Relaxed structures from a DFT study of BH3 adsorbed on bare W(110)

They can include metastable forms and reference structures, such as a clean host or a free molecule. Learned potentials proposed many of the starting structures, and made any amorphous part.

A slab (BH3W64), relaxed in r2SCAN+rVV10 with the first 32 atoms held:
68
Lattice="10.9511 0 0 -3.6504 10.3248 0 0 0 24" pbc="T T F"
W 0.913 1.291 5
W 3.65 1.291 5
W 6.388 1.291 5
W 9.126 1.291 5
W 0 3.872 5
W 2.738 3.872 5
W 5.476 3.872 5
W 8.213 3.872 5
W -0.913 6.453 5
W 1.825 6.453 5
W 4.563 6.453 5
W 7.301 6.453 5
W -1.825 9.034 5
W 0.913 9.034 5
W 3.65 9.034 5
W 6.388 9.034 5
W 0 0 7.235
W 2.738 0 7.235
W 5.476 0 7.235
W 8.213 0 7.235
W -0.913 2.581 7.235
W 1.825 2.581 7.235
W 4.563 2.581 7.235
W 7.301 2.581 7.235
W -1.825 5.162 7.235
W 0.913 5.162 7.235
W 3.65 5.162 7.235
W 6.388 5.162 7.235
W -2.738 7.744 7.235
W 0 7.744 7.235
W 2.738 7.744 7.235
W 5.476 7.744 7.235
W 0.909 1.292 9.477
W 3.638 1.285 9.463
W 6.377 1.29 9.481
W 9.123 1.293 9.477
W 0 3.869 9.473
W 2.741 3.867 9.483
W 5.481 3.868 9.48
W 8.21 3.883 9.481
W -0.911 6.452 9.483
W 1.826 6.453 9.476
W 4.569 6.451 9.483
W 7.302 6.466 9.463
W -1.826 9.035 9.485
W 0.914 9.034 9.483
W 3.653 9.035 9.473
W 6.386 9.037 9.477
W -0.001 0.001 11.638
W 2.739 0.005 11.635
W -0.9 2.58 11.645
W 1.816 2.585 11.641
W -1.813 5.16 11.626
W 0.912 5.163 11.642
W 3.608 5.192 11.633
W -0.007 7.748 11.644
W 2.737 7.744 11.642
W 8.209 7.741 11.635
W 5.469 7.751 11.641
W 1.831 10.314 11.626
W 4.568 10.313 11.645
W 7.353 2.545 11.682
W 4.545 2.592 11.682
W 6.372 5.176 11.682
B 5.99 3.508 13.219
H 7.01 2.799 13.582
H 4.927 2.959 13.642
H 6.131 4.694 13.644

A slab (BH3W64), relaxed in rev-vdW-DF2 with the first 32 atoms held:
68
Lattice="10.9873 0 0 -3.6624 10.3589 0 0 0 24.0792" pbc="T T F"
W 0.916 1.295 5.016
W 3.662 1.295 5.016
W 6.409 1.295 5.016
W 9.156 1.295 5.016
W 0 3.885 5.016
W 2.747 3.885 5.016
W 5.494 3.885 5.016
W 8.24 3.885 5.016
W -0.916 6.474 5.016
W 1.831 6.474 5.016
W 4.578 6.474 5.016
W 7.325 6.474 5.016
W -1.831 9.064 5.016
W 0.916 9.064 5.016
W 3.662 9.064 5.016
W 6.409 9.064 5.016
W 0 0 7.259
W 2.747 0 7.259
W 5.494 0 7.259
W 8.24 0 7.259
W -0.916 2.59 7.259
W 1.831 2.59 7.259
W 4.578 2.59 7.259
W 7.325 2.59 7.259
W -1.831 5.179 7.259
W 0.916 5.179 7.259
W 3.662 5.179 7.259
W 6.409 5.179 7.259
W -2.747 7.77 7.259
W 0 7.77 7.259
W 2.747 7.77 7.259
W 5.494 7.77 7.259
W 0.903 1.29 9.491
W 3.651 1.296 9.509
W 6.406 1.297 9.504
W 9.153 1.296 9.505
W 0.003 3.879 9.51
W 2.752 3.881 9.509
W 5.488 3.896 9.509
W 8.241 3.882 9.501
W -0.915 6.474 9.503
W 1.838 6.473 9.51
W 4.578 6.488 9.491
W 7.325 6.472 9.51
W -1.83 9.064 9.51
W 0.917 9.065 9.501
W 3.661 9.067 9.505
W 6.409 9.064 9.512
W 0 0.006 11.669
W 8.239 0.001 11.671
W 4.636 2.55 11.709
W 1.813 2.603 11.715
W 7.338 2.59 11.676
W 10.065 2.594 11.674
W -1.833 5.181 11.675
W 0.872 5.211 11.664
W 3.644 5.192 11.715
W 6.421 5.181 11.659
W -0.002 7.771 11.675
W 2.741 7.774 11.674
W 5.488 7.767 11.669
W 8.234 7.774 11.678
W -0.914 10.348 11.659
W 1.836 10.346 11.676
B 3.276 3.511 13.262
H 4.288 2.793 13.63
H 2.201 2.972 13.685
H 3.424 4.702 13.686

A slab (BH3W64), relaxed in vdW-DF2 with the first 32 atoms held:
68
Lattice="11.2424 0 0 -3.7475 10.5994 0 0 0 24.6384" pbc="T T F"
W 0.937 1.325 5.133
W 3.747 1.325 5.133
W 6.558 1.325 5.133
W 9.369 1.325 5.133
W 0 3.975 5.133
W 2.811 3.975 5.133
W 5.622 3.975 5.133
W 8.431 3.975 5.133
W -0.937 6.625 5.133
W 1.873 6.625 5.133
W 4.684 6.625 5.133
W 7.495 6.625 5.133
W -1.874 9.274 5.133
W 0.937 9.274 5.133
W 3.747 9.274 5.133
W 6.558 9.274 5.133
W 0 0 7.427
W 2.811 0 7.427
W 5.622 0 7.427
W 8.431 0 7.427
W -0.937 2.65 7.427
W 1.873 2.65 7.427
W 4.684 2.65 7.427
W 7.495 2.65 7.427
W -1.874 5.299 7.427
W 0.937 5.299 7.427
W 3.747 5.299 7.427
W 6.558 5.299 7.427
W -2.811 7.95 7.427
W 0 7.95 7.427
W 2.811 7.95 7.427
W 5.622 7.95 7.427
W 0.924 1.322 9.718
W 3.736 1.327 9.735
W 6.555 1.327 9.727
W 9.366 1.326 9.729
W 0.004 3.967 9.734
W 2.816 3.971 9.74
W 5.614 3.985 9.735
W 8.433 3.972 9.724
W -0.938 6.626 9.726
W 1.882 6.623 9.734
W 4.683 6.637 9.718
W 7.495 6.623 9.734
W -1.873 9.275 9.734
W 0.939 9.275 9.724
W 3.746 9.277 9.729
W 6.558 9.275 9.736
W 0 0.007 11.945
W 8.429 0.002 11.946
W -0.937 2.654 11.949
W 7.508 2.651 11.949
W 0.885 5.338 11.933
W 6.57 5.305 11.932
W 9.365 5.301 11.95
W 2.807 7.948 11.949
W 5.615 7.947 11.945
W -0.003 7.953 11.95
W -0.938 10.587 11.932
W 1.878 10.586 11.949
W 4.749 2.605 11.984
W 1.856 2.668 11.999
W 3.724 5.31 11.999
W 8.425 7.955 11.953
B 3.381 3.572 13.604
H 4.372 2.869 13.954
H 2.321 3.049 14.012
H 3.519 4.743 14.014

A slab (BH3W64), relaxed in RPBE with the first 32 atoms held:
68
Lattice="11.0749 0 0 -3.6916 10.4415 0 0 0 24.2712" pbc="T T F"
W 0.923 1.306 5.057
W 3.691 1.306 5.057
W 6.46 1.306 5.057
W 9.229 1.306 5.057
W 0 3.916 5.057
W 2.769 3.916 5.057
W 5.538 3.916 5.057
W 8.306 3.916 5.057
W -0.923 6.526 5.057
W 1.846 6.526 5.057
W 4.615 6.526 5.057
W 7.383 6.526 5.057
W -1.846 9.136 5.057
W 0.923 9.136 5.057
W 3.691 9.136 5.057
W 6.46 9.136 5.057
W 0 0 7.317
W 2.769 0 7.317
W 5.538 0 7.317
W 8.306 0 7.317
W -0.923 2.61 7.317
W 1.846 2.61 7.317
W 4.615 2.61 7.317
W 7.384 2.61 7.317
W -1.846 5.22 7.317
W 0.923 5.22 7.317
W 3.691 5.22 7.317
W 6.46 5.22 7.317
W -2.769 7.831 7.317
W 0 7.831 7.317
W 2.769 7.831 7.317
W 5.538 7.831 7.317
W 0.91 1.3 9.57
W 3.68 1.305 9.588
W 6.456 1.308 9.584
W 9.226 1.307 9.583
W 0.004 3.909 9.59
W 2.774 3.912 9.588
W 5.532 3.927 9.588
W 8.307 3.913 9.579
W -0.922 6.525 9.582
W 1.853 6.524 9.59
W 4.615 6.539 9.57
W 7.385 6.524 9.589
W -1.844 9.135 9.589
W 0.925 9.137 9.579
W 3.69 9.139 9.583
W 6.46 9.137 9.59
W 0.001 0.006 11.76
W 8.305 0.001 11.762
W 1.829 2.623 11.811
W 4.668 2.573 11.807
W 7.396 2.61 11.769
W 10.146 2.615 11.766
W -1.846 5.222 11.767
W 3.674 5.232 11.811
W 6.473 5.221 11.751
W 0.88 5.252 11.757
W -0.002 7.832 11.767
W 2.763 7.835 11.766
W 5.532 7.828 11.76
W 8.3 7.836 11.769
W -0.92 10.43 11.751
W 1.85 10.429 11.769
B 3.301 3.54 13.366
H 4.315 2.821 13.736
H 2.226 3.002 13.795
H 3.448 4.73 13.796
